Relaxed surfaces of PtMn (Pnma)

Miller indices refer to the conventional cell with roughly a = 4.8 Å, b = 4.5 Å, c = 5.5 Å. A slab's termination, or an adsorbate's site, needn't be the most stable one. Unless it was free, the lattice is the bulk crystal's, which may come from another functional.

A (010) slab (12 Mn and 12 Pt atoms), relaxed in r2SCAN:
24
Lattice="4.9343 0 0 0 5.4143 0 0 0 25.3727" pbc="T T F"
Mn 1.951 0.615 7.129
Mn 4.419 2.092 7.129
Pt 1.925 3.378 7.165
Pt 4.392 4.744 7.164
Pt 0.431 0.703 9.357
Pt 2.898 2.004 9.357
Mn 0.451 3.405 9.364
Mn 2.919 4.717 9.364
Mn 1.991 0.691 11.572
Mn 4.459 2.016 11.572
Pt 2.019 3.399 11.578
Pt 4.486 4.723 11.578
Pt 0.448 0.692 13.795
Pt 2.915 2.015 13.795
Mn 0.476 3.398 13.801
Mn 2.943 4.723 13.801
Mn 2.016 0.697 16.009
Mn 4.483 2.01 16.009
Pt 2.036 3.41 16.015
Pt 4.503 4.712 16.015
Pt 0.542 0.671 18.207
Pt 3.009 2.037 18.208
Mn 0.516 3.323 18.244
Mn 2.983 4.799 18.243

A (102) slab (20 Mn and 20 Pt atoms), relaxed in r2SCAN:
40
Lattice="4.4371 0 0 0 11.2563 0 0 0 24.558" pbc="T T F"
Pt 1.109 2.67 7.243
Mn 1.109 5.494 7.212
Mn 1.109 8.352 7.197
Pt 1.109 11.163 7.284
Mn 3.328 1.204 7.783
Pt 3.328 6.86 7.809
Mn 3.328 4.052 7.939
Pt 3.328 9.666 7.915
Mn 1.109 1.394 9.55
Pt 1.109 4.206 9.548
Pt 1.109 7.02 9.531
Mn 1.109 9.845 9.545
Mn 3.328 5.584 10.241
Pt 3.328 2.738 10.308
Mn 3.328 8.375 10.269
Pt 3.328 11.212 10.283
Pt 1.109 0.055 11.92
Mn 1.109 2.904 11.909
Mn 1.109 5.702 11.913
Pt 1.109 8.512 11.89
Mn 3.328 1.422 12.649
Pt 3.328 4.271 12.638
Mn 3.328 9.881 12.645
Pt 3.328 7.07 12.668
Pt 1.109 1.588 14.251
Pt 1.109 4.371 14.276
Mn 1.109 7.208 14.289
Mn 1.109 9.998 14.317
Pt 3.328 0.12 15.01
Mn 3.328 2.932 15.008
Mn 3.328 5.738 15.013
Pt 3.328 8.562 15.027
Mn 1.109 0.274 16.619
Pt 1.109 5.916 16.643
Pt 1.109 8.722 16.749
Mn 1.109 3.122 16.775
Pt 3.328 1.656 17.315
Pt 3.328 4.419 17.274
Mn 3.328 10.089 17.346
Mn 3.328 7.23 17.361

A (001) slab (8 Mn and 8 Pt atoms), relaxed in r2SCAN:
16
Lattice="4.4371 0 0 0 4.9343 0 0 0 23.7831" pbc="T T F"
Mn 1.109 2.976 7.184
Pt 3.328 4.348 7.263
Pt 1.109 0.513 8.404
Mn 3.328 1.992 8.527
Mn 3.328 4.473 9.843
Pt 1.109 2.927 9.88
Mn 1.109 0.476 11.177
Pt 3.328 2.029 11.248
Pt 3.328 4.496 12.536
Mn 1.109 2.943 12.606
Pt 1.109 0.46 13.903
Mn 3.328 2.007 13.941
Mn 3.328 4.461 15.257
Pt 1.109 2.982 15.379
Pt 3.328 1.882 16.521
Mn 1.109 0.511 16.598

A (210) slab (20 Mn and 20 Pt atoms), relaxed in r2SCAN:
40
Lattice="5.4143 0 0 0 10.1537 0 0 0 23.2077" pbc="T T F"
Mn 1.816 1.763 7.241
Mn 4.848 4.287 7.157
Mn 0.891 6.84 7.237
Mn 3.275 9.363 7.158
Pt 2.146 4.422 7.255
Pt 0.561 9.499 7.255
Pt 4.513 1.636 7.433
Pt 3.608 6.712 7.434
Pt 0.665 3.1 9.279
Mn 3.359 3.092 9.329
Pt 2.042 8.177 9.277
Mn 4.763 8.169 9.328
Pt 3.387 0.403 9.623
Mn 0.682 0.455 9.593
Mn 2.022 5.531 9.593
Pt 4.732 5.48 9.623
Pt 0.697 7.028 11.45
Mn 4.72 1.949 11.482
Pt 2.01 1.951 11.451
Mn 3.401 7.025 11.48
Mn 0.694 4.327 11.728
Mn 2.013 9.404 11.726
Pt 3.404 4.325 11.758
Pt 4.717 9.402 11.757
Mn 3.389 0.744 13.614
Pt 0.679 0.796 13.585
Mn 4.73 5.821 13.615
Pt 2.025 5.873 13.585
Mn 2.056 3.184 13.88
Pt 4.749 3.176 13.93
Mn 0.652 8.261 13.879
Pt 3.372 8.252 13.929
Pt 0.9 4.641 15.774
Pt 1.806 9.717 15.774
Pt 3.269 1.854 15.953
Mn 0.567 1.989 16.05
Mn 3.598 4.512 15.97
Pt 4.853 6.931 15.953
Mn 4.524 9.589 15.967
Mn 2.141 7.066 16.05
